Relaxed structures from a DFT study of Pd on Al's site at the 1/2⟨110⟩ edge dislocation in Al (Fm-3m)

They can include metastable forms and reference structures, such as a clean host or a free molecule. Learned potentials proposed many of the starting structures, and made any amorphous part.

The defect in the dipole's cell (Al743Pd), relaxed in PBEsol with the first 502 atoms held:
744
Lattice="44.2214 0 0 0.0733 27.8419 2.4589 0 0 9.8355" pbc="T T T"
Al 5.705 1.381 0.748
Al 17.616 1.38 0.744
Al 8.663 1.494 0.717
Al 11.652 1.538 0.703
Al 14.649 1.497 0.713
Al 26.454 0.918 0.82
Al 23.516 1.069 0.798
Al 2.763 1.239 0.775
Al 20.571 1.227 0.774
Al 23.913 7.932 0.781
Al 21.132 8.079 0.795
Al 18.395 8.247 0.841
Al 4.997 8.258 0.827
Al 7.69 8.405 0.917
Al 15.707 8.394 0.939
Al 10.361 8.413 1.019
Al 13.035 8.398 1.031
Al 7.086 3.719 1.524
Al 16.238 3.718 1.517
Al 10.112 3.793 1.476
Al 13.195 3.79 1.47
Al 25.085 3.265 1.61
Al 22.164 3.411 1.589
Al 4.118 3.578 1.564
Al 19.221 3.568 1.561
Al 25.406 10.202 1.598
Al 22.637 10.352 1.61
Al 3.505 10.539 1.625
Al 19.889 10.521 1.634
Al 28.343 17.11 1.567
Al 25.61 17.272 1.602
Al 22.864 17.443 1.628
Al 0.529 17.454 1.637
Al 3.306 17.599 1.646
Al 20.097 17.596 1.641
Al 6.101 17.719 1.649
Al 17.312 17.719 1.646
Al 8.904 17.8 1.65
Al 11.71 17.828 1.65
Al 14.514 17.8 1.649
Al 6.241 10.697 1.658
Al 17.155 10.689 1.668
Al 8.977 10.79 1.696
Al 11.7 10.8 1.716
Al 14.421 10.78 1.704
Al 11.655 6.036 2.095
Al 8.524 6.027 2.199
Al 14.783 6.018 2.173
Al 32.456 19.421 2.204
Al 35.13 19.397 2.23
Al 5.454 5.922 2.335
Al 17.883 5.912 2.322
Al 29.784 19.413 2.287
Al 37.802 19.424 2.337
Al 23.745 5.62 2.411
Al 20.845 5.761 2.386
Al 24.095 12.63 2.425
Al 21.346 12.799 2.448
Al 27.1 19.546 2.389
Al 40.5 19.578 2.42
Al 24.37 19.717 2.442
Al 1.468 26.739 2.443
Al 22.008 26.727 2.445
Al 4.394 26.88 2.424
Al 19.069 26.879 2.423
Al 7.321 27.003 2.404
Al 16.133 27.007 2.401
Al 4.802 12.976 2.467
Al 18.598 12.964 2.473
Al 7.563 13.094 2.491
Al 10.326 13.146 2.512
Al 13.083 13.143 2.515
Al 15.841 13.085 2.497
Al 43.249 19.729 2.456
Al 1.818 19.867 2.466
Al 21.592 19.866 2.459
Al 4.633 19.992 2.464
Al 18.784 19.995 2.46
Al 7.463 20.091 2.46
Al 10.297 20.148 2.455
Al 13.13 20.15 2.454
Al 15.961 20.096 2.456
Al 27.911 26.417 2.5
Al 24.955 26.569 2.469
Al 22.045 1.147 3.245
Al 4.233 1.311 3.221
Al 19.095 1.305 3.219
Al 7.181 1.444 3.191
Al 16.135 1.446 3.186
Al 10.153 1.526 3.166
Al 13.155 1.528 3.164
Al 22.517 8.003 3.244
Al 25.527 14.91 3.235
Al 24.986 0.992 3.268
Al 19.757 8.16 3.271
Al 6.349 8.34 3.325
Al 17.047 8.333 3.343
Al 22.78 15.08 3.26
Al 20.027 15.244 3.281
Al 3.373 15.255 3.282
Al 6.145 15.385 3.292
Al 17.263 15.379 3.293
Al 8.927 15.467 3.3
Al 11.709 15.494 3.305
Al 14.488 15.464 3.302
Al 26.151 21.96 3.344
Al 41.551 21.98 3.324
Al 0.233 22.114 3.297
Al 23.22 22.108 3.301
Al 3.112 22.243 3.283
Al 20.329 22.245 3.282
Al 5.983 22.359 3.272
Al 8.851 22.444 3.263
Al 14.583 22.448 3.261
Al 17.453 22.364 3.269
Al 11.717 22.477 3.258
Al 9.027 8.428 3.433
Al 38.572 21.845 3.403
Al 11.697 8.394 3.499
Al 14.37 8.41 3.452
Al 29.195 21.825 3.464
Al 32.335 21.783 3.596
Al 35.453 21.777 3.557
Al 11.652 3.796 3.923
Al 20.697 3.488 4.035
Al 17.735 3.647 4
Al 5.596 3.651 4.005
Al 8.59 3.769 3.958
Al 14.726 3.768 3.95
Al 29.711 17.058 4.007
Al 26.977 17.185 4.044
Al 23.627 3.337 4.059
Al 24.019 10.274 4.062
Al 21.261 10.434 4.079
Al 4.874 10.62 4.099
Al 18.521 10.609 4.109
Al 15.787 10.747 4.146
Al 7.609 10.757 4.136
Al 24.239 17.359 4.075
Al 43.371 17.377 4.088
Al 1.915 17.529 4.102
Al 21.483 17.522 4.095
Al 4.702 17.663 4.107
Al 18.706 17.662 4.103
Al 7.502 17.765 4.108
Al 10.307 17.821 4.109
Al 13.113 17.821 4.108
Al 15.914 17.766 4.107
Al 39.931 24.183 4.148
Al 24.828 24.307 4.126
Al 42.873 24.327 4.119
Al 1.567 24.467 4.101
Al 21.895 24.46 4.102
Al 4.472 24.598 4.084
Al 18.979 24.6 4.082
Al 7.372 24.71 4.068
Al 16.072 24.715 4.065
Al 10.271 24.779 4.057
Al 13.17 24.782 4.056
Al 10.341 10.801 4.169
Al 13.059 10.794 4.173
Al 30.812 24.04 4.214
Al 33.891 24.019 4.233
Al 27.795 24.149 4.164
Al 36.945 24.056 4.194
Al 10.096 6.039 4.586
Al 13.213 6.032 4.57
Al 6.968 5.985 4.738
Al 16.353 5.978 4.715
Al 31.12 19.407 4.694
Al 33.794 19.418 4.661
Al 36.464 19.389 4.739
Al 19.376 5.836 4.822
Al 3.973 5.853 4.828
Al 28.445 19.463 4.802
Al 39.144 19.496 4.844
Al 11.724 27.094 4.846
Al 25.187 5.554 4.878
Al 22.299 5.689 4.859
Al 25.473 12.552 4.875
Al 22.72 12.714 4.894
Al 3.424 12.899 4.914
Al 19.973 12.884 4.919
Al 6.181 13.042 4.938
Al 17.221 13.032 4.944
Al 25.742 19.634 4.881
Al 41.868 19.656 4.902
Al 0.419 19.799 4.922
Al 22.986 19.793 4.912
Al 3.223 19.931 4.925
Al 20.191 19.933 4.919
Al 6.047 20.046 4.921
Al 17.374 20.05 4.917
Al 8.88 20.126 4.916
Al 14.546 20.129 4.914
Al 11.713 20.156 4.913
Al 26.432 26.49 4.943
Al 23.481 26.648 4.915
Al 44.226 26.667 4.911
Al 2.931 26.811 4.892
Al 20.538 26.804 4.893
Al 5.857 26.946 4.872
Al 17.601 26.947 4.871
Al 8.787 27.05 4.854
Al 14.664 27.054 4.852
Al 8.945 13.128 4.961
Al 14.462 13.121 4.967
Al 11.705 13.151 4.976
Al 29.393 26.355 4.975
Al 8.663 1.494 5.635
Al 11.652 1.538 5.621
Al 14.649 1.497 5.631
Al 26.454 0.919 5.738
Al 23.516 1.069 5.716
Al 2.763 1.239 5.692
Al 20.571 1.227 5.692
Al 5.705 1.381 5.666
Al 17.616 1.38 5.662
Al 23.913 7.932 5.698
Al 21.132 8.079 5.712
Al 4.997 8.258 5.745
Al 26.903 14.833 5.681
Al 24.154 14.994 5.707
Al 1.99 15.178 5.734
Al 21.405 15.164 5.73
Al 4.758 15.325 5.746
Al 18.647 15.317 5.747
Al 1.674 22.179 5.749
Al 21.772 22.178 5.749
Al 4.548 22.304 5.736
Al 18.89 22.308 5.734
Al 7.418 22.407 5.726
Al 16.018 22.412 5.723
Al 10.284 22.468 5.719
Al 13.15 22.47 5.718
Al 18.395 8.247 5.759
Al 7.69 8.405 5.835
Al 7.536 15.433 5.756
Al 15.876 15.428 5.757
Al 10.318 15.488 5.762
Al 13.099 15.486 5.763
Al 27.652 21.885 5.85
Al 40.076 21.911 5.812
Al 24.678 22.036 5.776
Al 43.008 22.048 5.767
Al 10.361 8.413 5.937
Al 13.035 8.397 5.948
Al 15.707 8.394 5.856
Al 37.025 21.797 5.938
Al 30.769 21.792 6.005
Al 33.892 21.778 6.059
Al 7.086 3.719 6.442
Al 16.238 3.718 6.435
Al 10.112 3.792 6.393
Al 13.195 3.789 6.388
Al 25.085 3.265 6.528
Al 22.164 3.411 6.507
Al 4.118 3.578 6.481
Al 19.221 3.568 6.479
Al 25.406 10.202 6.516
Al 22.637 10.352 6.528
Al 3.505 10.539 6.543
Al 28.343 17.11 6.485
Al 25.61 17.272 6.52
Al 22.864 17.443 6.545
Al 20.435 24.532 6.55
Al 5.922 24.658 6.534
Al 17.525 24.662 6.532
Al 8.822 24.752 6.52
Al 11.72 24.79 6.514
Al 14.621 24.756 6.518
Al 19.889 10.521 6.552
Al 6.241 10.697 6.576
Al 17.155 10.689 6.586
Al 8.977 10.79 6.614
Al 11.7 10.8 6.634
Al 14.421 10.78 6.622
Al 0.529 17.454 6.555
Al 3.306 17.599 6.564
Al 20.097 17.596 6.559
Al 6.101 17.719 6.567
Al 17.312 17.719 6.564
Al 8.904 17.8 6.567
Al 11.71 17.828 6.567
Al 14.514 17.8 6.566
Al 29.296 24.082 6.648
Al 38.444 24.113 6.628
Al 26.307 24.227 6.601
Al 41.407 24.255 6.591
Al 0.112 24.398 6.568
Al 23.359 24.385 6.572
Al 3.02 24.534 6.551
Al 32.348 24.023 6.691
Al 35.428 24.026 6.677
Al 11.655 6.036 7.013
Al 8.525 6.027 7.116
Al 14.782 6.018 7.09
Al 32.456 19.421 7.122
Al 35.13 19.397 7.148
Al 17.883 5.912 7.24
Al 29.784 19.413 7.205
Al 23.745 5.62 7.328
Al 20.845 5.761 7.304
Al 5.454 5.922 7.253
Al 24.095 12.63 7.343
Al 37.801 19.424 7.254
Al 27.1 19.546 7.307
Al 40.499 19.578 7.338
Al 4.394 26.88 7.342
Al 19.069 26.879 7.341
Al 7.321 27.003 7.321
Al 16.133 27.007 7.319
Al 10.255 27.081 7.307
Al 13.195 27.084 7.307
Al 21.346 12.799 7.365
Al 4.802 12.976 7.385
Al 18.598 12.964 7.391
Al 7.563 13.094 7.408
Al 10.326 13.146 7.43
Al 13.083 13.143 7.433
Al 15.841 13.085 7.415
Al 24.37 19.717 7.36
Al 43.249 19.729 7.374
Al 1.818 19.867 7.383
Al 21.592 19.866 7.376
Al 4.633 19.992 7.382
Al 18.784 19.995 7.377
Al 7.463 20.091 7.377
Al 10.297 20.148 7.373
Al 13.13 20.15 7.372
Al 15.961 20.096 7.374
Al 27.911 26.417 7.418
Al 24.955 26.569 7.387
Al 1.468 26.739 7.361
Al 22.008 26.727 7.363
Al 4.233 1.311 8.139
Al 19.095 1.305 8.136
Al 7.181 1.444 8.108
Al 16.135 1.446 8.104
Al 10.153 1.526 8.083
Al 13.154 1.528 8.081
Al 24.986 0.992 8.185
Al 22.045 1.147 8.163
Al 22.518 8.003 8.161
Al 19.757 8.159 8.188
Al 6.349 8.34 8.242
Al 25.527 14.91 8.153
Al 22.78 15.08 8.178
Al 20.027 15.244 8.198
Al 3.373 15.255 8.199
Al 6.145 15.385 8.21
Al 17.263 15.379 8.211
Al 8.927 15.467 8.218
Al 11.709 15.494 8.223
Al 14.488 15.464 8.22
Al 41.551 21.98 8.242
Al 0.233 22.114 8.215
Al 23.22 22.108 8.219
Al 3.112 22.243 8.201
Al 20.329 22.245 8.2
Al 5.983 22.359 8.19
Al 8.851 22.444 8.18
Al 14.583 22.448 8.178
Al 17.453 22.364 8.187
Al 11.717 22.477 8.176
Al 17.047 8.334 8.26
Al 38.571 21.845 8.321
Al 26.151 21.96 8.262
Al 9.026 8.428 8.35
Al 11.697 8.394 8.416
Al 14.37 8.41 8.369
Al 29.195 21.825 8.382
Al 32.335 21.783 8.514
Al 35.454 21.777 8.475
Al 11.652 3.796 8.841
Al 17.735 3.647 8.917
Al 5.597 3.651 8.922
Al 8.59 3.769 8.875
Al 14.726 3.768 8.867
Al 29.711 17.058 8.924
Al 23.627 3.337 8.976
Al 20.697 3.488 8.953
Al 24.019 10.274 8.979
Al 21.261 10.434 8.996
Al 4.874 10.62 9.017
Al 18.522 10.609 9.026
Al 26.977 17.185 8.961
Al 24.239 17.359 8.993
Al 43.371 17.377 9.005
Al 1.915 17.529 9.019
Al 21.483 17.522 9.012
Al 4.702 17.663 9.024
Al 18.706 17.662 9.021
Al 7.502 17.765 9.025
Al 10.307 17.821 9.026
Al 13.113 17.821 9.025
Al 15.914 17.766 9.024
Al 24.828 24.307 9.044
Al 42.874 24.327 9.037
Al 1.567 24.467 9.018
Al 21.895 24.46 9.019
Al 4.472 24.598 9.001
Al 18.979 24.6 8.999
Al 7.372 24.71 8.985
Al 16.072 24.715 8.983
Al 10.271 24.779 8.975
Al 13.17 24.782 8.974
Al 15.787 10.747 9.063
Al 7.609 10.757 9.053
Al 10.341 10.801 9.086
Al 13.059 10.794 9.09
Al 30.812 24.04 9.132
Al 27.795 24.149 9.081
Al 36.945 24.057 9.111
Al 39.931 24.182 9.066
Al 33.891 24.019 9.151
Al 10.095 6.039 9.503
Al 13.213 6.032 9.488
Al 16.352 5.978 9.631
Al 31.12 19.407 9.612
Al 33.794 19.418 9.578
Al 19.376 5.836 9.739
Al 3.973 5.853 9.745
Al 6.968 5.985 9.654
Al 36.464 19.389 9.656
Al 28.445 19.463 9.719
Al 25.187 5.554 9.795
Al 22.299 5.689 9.777
Al 25.473 12.552 9.792
Al 22.72 12.714 9.812
Al 3.424 12.899 9.832
Al 19.973 12.884 9.837
Al 39.145 19.496 9.761
Al 25.742 19.634 9.798
Al 41.868 19.656 9.819
Al 0.419 19.799 9.839
Al 22.986 19.793 9.829
Al 3.223 19.932 9.842
Al 20.191 19.933 9.836
Al 6.047 20.046 9.838
Al 17.374 20.05 9.834
Al 8.88 20.126 9.833
Al 14.546 20.129 9.831
Al 11.713 20.156 9.83
Al 23.481 26.648 9.833
Al 44.226 26.667 9.828
Al 2.931 26.811 9.81
Al 20.538 26.804 9.81
Al 5.857 26.946 9.79
Al 17.601 26.948 9.788
Al 8.787 27.05 9.771
Al 11.724 27.094 9.764
Al 14.664 27.054 9.77
Al 6.181 13.042 9.855
Al 17.221 13.032 9.861
Al 8.945 13.128 9.878
Al 14.462 13.122 9.884
Al 11.705 13.151 9.893
Al 29.393 26.355 9.893
Al 26.432 26.49 9.86
Al 26.903 14.833 10.599
Al 24.154 14.994 10.624
Al 21.405 15.164 10.648
Al 7.418 22.407 10.643
Al 16.018 22.412 10.64
Al 10.284 22.468 10.636
Al 13.15 22.47 10.635
Al 1.99 15.178 10.651
Al 4.758 15.325 10.664
Al 18.647 15.317 10.664
Al 7.536 15.433 10.673
Al 15.876 15.428 10.674
Al 10.318 15.488 10.68
Al 13.099 15.486 10.681
Al 40.076 21.911 10.729
Al 24.677 22.036 10.693
Al 43.008 22.048 10.684
Al 1.674 22.179 10.666
Al 21.772 22.178 10.667
Al 4.548 22.304 10.654
Al 18.89 22.308 10.651
Al 27.652 21.885 10.767
Al 30.769 21.792 10.922
Al 37.025 21.797 10.855
Al 33.892 21.778 10.976
Al 17.525 24.662 11.449
Al 8.822 24.751 11.437
Al 11.72 24.79 11.431
Al 14.621 24.756 11.435
Al 38.444 24.113 11.545
Al 26.307 24.227 11.519
Al 41.407 24.255 11.508
Al 0.112 24.398 11.485
Al 23.359 24.385 11.489
Al 3.02 24.534 11.468
Al 20.435 24.532 11.468
Al 5.922 24.658 11.452
Al 32.348 24.023 11.608
Al 35.428 24.026 11.594
Al 29.296 24.082 11.565
Al 10.255 27.081 12.225
Al 13.195 27.084 12.224
Al 29.393 0.797 0.84
Al 38.197 0.83 0.837
Al 41.124 0.957 0.815
Al 44.051 1.096 0.794
Al 29.555 7.708 0.783
Al 32.4 7.665 0.793
Al 35.236 7.67 0.818
Al 38.027 7.732 0.809
Al 26.727 7.805 0.782
Al 40.856 7.84 0.781
Al 43.683 7.964 0.773
Al 2.251 8.104 0.788
Al 32.331 0.732 0.853
Al 35.271 0.745 0.852
Al 31.077 17.029 1.533
Al 33.795 17.014 1.526
Al 33.798 3.031 1.645
Al 27.995 3.139 1.628
Al 30.9 3.055 1.639
Al 36.696 3.095 1.642
Al 39.594 3.177 1.623
Al 42.496 3.302 1.603
Al 1.187 3.435 1.588
Al 30.994 10.006 1.592
Al 33.786 9.994 1.586
Al 36.603 9.99 1.611
Al 28.195 10.081 1.595
Al 39.415 10.116 1.588
Al 42.196 10.231 1.596
Al 0.75 10.378 1.606
Al 36.522 17.032 1.551
Al 39.258 17.135 1.588
Al 41.996 17.297 1.618
Al 29.5 5.393 2.433
Al 32.382 5.351 2.442
Al 35.247 5.383 2.45
Al 26.628 5.493 2.426
Al 38.074 5.453 2.444
Al 40.948 5.534 2.423
Al 43.838 5.652 2.405
Al 2.51 5.784 2.388
Al 32.406 12.325 2.398
Al 35.19 12.311 2.399
Al 29.629 12.374 2.402
Al 37.966 12.374 2.406
Al 26.856 12.481 2.41
Al 40.743 12.505 2.417
Al 43.509 12.654 2.428
Al 2.046 12.818 2.445
Al 30.881 26.31 2.529
Al 33.88 26.281 2.536
Al 36.864 26.334 2.52
Al 39.819 26.454 2.489
Al 42.759 26.596 2.462
Al 1.296 1.167 3.244
Al 30.971 7.679 3.244
Al 33.835 7.661 3.245
Al 28.14 7.753 3.241
Al 39.424 7.781 3.237
Al 25.318 7.866 3.239
Al 42.278 7.9 3.234
Al 0.86 8.033 3.238
Al 31.04 14.687 3.191
Al 33.8 14.661 3.184
Al 36.557 14.684 3.201
Al 28.28 14.768 3.211
Al 39.319 14.786 3.223
Al 42.077 14.935 3.248
Al 33.804 0.727 3.312
Al 30.859 0.752 3.305
Al 36.735 0.789 3.302
Al 27.923 0.852 3.29
Al 39.659 0.89 3.283
Al 42.59 1.023 3.261
Pd 36.628 7.687 3.25
Al 3.63 8.179 3.26
Al 0.611 15.098 3.267
Al 2.649 3.506 4.036
Al 32.412 9.983 4.047
Al 35.219 9.966 4.039
Al 37.99 10.032 4.041
Al 40.788 10.158 4.05
Al 32.439 17.016 3.985
Al 35.157 17.015 3.994
Al 37.889 17.07 4.028
Al 32.35 3.031 4.099
Al 29.45 3.091 4.093
Al 35.251 3.063 4.098
Al 38.142 3.14 4.087
Al 26.542 3.2 4.078
Al 41.047 3.233 4.069
Al 43.949 3.368 4.054
Al 29.596 10.039 4.054
Al 26.801 10.137 4.054
Al 43.585 10.304 4.061
Al 2.128 10.458 4.072
Al 40.624 17.213 4.064
Al 33.784 5.334 4.904
Al 28.064 5.44 4.89
Al 30.934 5.363 4.897
Al 36.662 5.412 4.877
Al 39.547 5.464 4.89
Al 42.401 5.591 4.873
Al 1.061 5.719 4.857
Al 31.017 12.341 4.858
Al 33.797 12.318 4.853
Al 36.578 12.335 4.853
Al 28.24 12.423 4.864
Al 39.359 12.442 4.867
Al 42.129 12.576 4.88
Al 0.669 12.738 4.894
Al 41.29 26.524 4.933
Al 32.378 26.285 4.994
Al 35.379 26.295 4.99
Al 38.342 26.386 4.964
Al 32.421 14.665 5.642
Al 35.178 14.668 5.648
Al 38.199 0.829 5.749
Al 41.125 0.954 5.73
Al 44.051 1.095 5.712
Al 29.555 7.711 5.705
Al 32.399 7.661 5.7
Al 35.234 7.674 5.675
Al 38.028 7.736 5.667
Al 26.727 7.805 5.698
Al 40.858 7.836 5.688
Al 43.683 7.967 5.695
Al 2.251 8.105 5.704
Al 29.662 14.717 5.658
Al 37.938 14.729 5.669
Al 40.699 14.853 5.694
Al 43.453 15.015 5.717
Al 32.331 0.73 5.768
Al 35.269 0.744 5.765
Al 29.393 0.796 5.758
Al 33.796 17.012 6.444
Al 27.997 3.14 6.544
Al 39.594 3.174 6.54
Al 42.496 3.299 6.521
Al 1.185 3.437 6.504
Al 31.001 10.005 6.507
Al 33.811 9.981 6.499
Al 36.604 10.029 6.528
Al 28.195 10.083 6.513
Al 39.394 10.103 6.501
Al 42.191 10.229 6.51
Al 0.751 10.381 6.524
Al 31.077 17.029 6.451
Al 36.522 17.029 6.468
Al 39.257 17.133 6.505
Al 41.995 17.295 6.536
Al 33.801 3.03 6.562
Al 30.902 3.053 6.556
Al 36.695 3.078 6.552
Al 35.231 5.364 7.34
Al 38.095 5.431 7.332
Al 26.626 5.493 7.343
Al 40.967 5.529 7.342
Al 43.84 5.653 7.324
Al 2.511 5.785 7.304
Al 32.407 12.321 7.314
Al 35.186 12.33 7.313
Al 29.628 12.373 7.32
Al 37.969 12.391 7.32
Al 26.856 12.481 7.328
Al 40.745 12.502 7.333
Al 43.511 12.654 7.346
Al 32.365 5.345 7.362
Al 29.499 5.395 7.353
Al 2.047 12.819 7.363
Al 30.88 26.31 7.447
Al 36.864 26.333 7.436
Al 39.821 26.451 7.406
Al 42.759 26.595 7.38
Al 33.878 26.278 7.454
Al 31.042 14.684 8.108
Al 33.798 14.664 8.1
Al 36.557 14.69 8.118
Al 28.282 14.766 8.129
Al 39.32 14.788 8.141
Al 33.799 0.725 8.23
Al 30.863 0.755 8.224
Al 36.735 0.78 8.22
Al 27.925 0.853 8.208
Al 39.663 0.887 8.202
Al 42.586 1.025 8.18
Al 1.294 1.167 8.162
Al 30.967 7.68 8.163
Al 33.801 7.66 8.164
Al 36.631 7.697 8.159
Al 28.136 7.753 8.159
Al 39.46 7.783 8.154
Al 25.317 7.866 8.156
Al 42.283 7.9 8.151
Al 0.865 8.034 8.155
Al 3.631 8.178 8.179
Al 42.076 14.933 8.165
Al 0.61 15.097 8.185
Al 32.438 17.019 8.903
Al 35.157 17.014 8.911
Al 37.889 17.07 8.946
Al 32.35 3.036 9.019
Al 35.246 3.045 9.019
Al 29.448 3.092 9.01
Al 38.146 3.12 9.008
Al 26.542 3.199 8.996
Al 41.044 3.238 8.989
Al 43.951 3.369 8.971
Al 2.648 3.506 8.953
Al 29.594 10.039 8.97
Al 32.395 9.989 8.965
Al 35.202 9.988 8.983
Al 38.003 10.05 8.983
Al 26.799 10.137 8.973
Al 40.803 10.166 8.967
Al 43.587 10.304 8.976
Al 2.13 10.458 8.991
Al 40.625 17.214 8.981
Al 33.812 5.348 9.828
Al 28.063 5.437 9.807
Al 30.94 5.365 9.82
Al 36.663 5.375 9.79
Al 39.515 5.477 9.813
Al 42.395 5.592 9.794
Al 1.063 5.718 9.774
Al 31.017 12.342 9.775
Al 33.798 12.319 9.77
Al 28.241 12.421 9.783
Al 36.578 12.351 9.779
Al 39.356 12.441 9.784
Al 42.127 12.577 9.799
Al 0.667 12.736 9.813
Al 32.376 26.283 9.912
Al 35.377 26.298 9.908
Al 38.344 26.388 9.881
Al 41.291 26.522 9.85
Al 29.662 14.718 10.577
Al 32.42 14.666 10.562
Al 35.177 14.67 10.568
Al 37.939 14.731 10.59
Al 40.699 14.855 10.613
Al 43.453 15.015 10.635
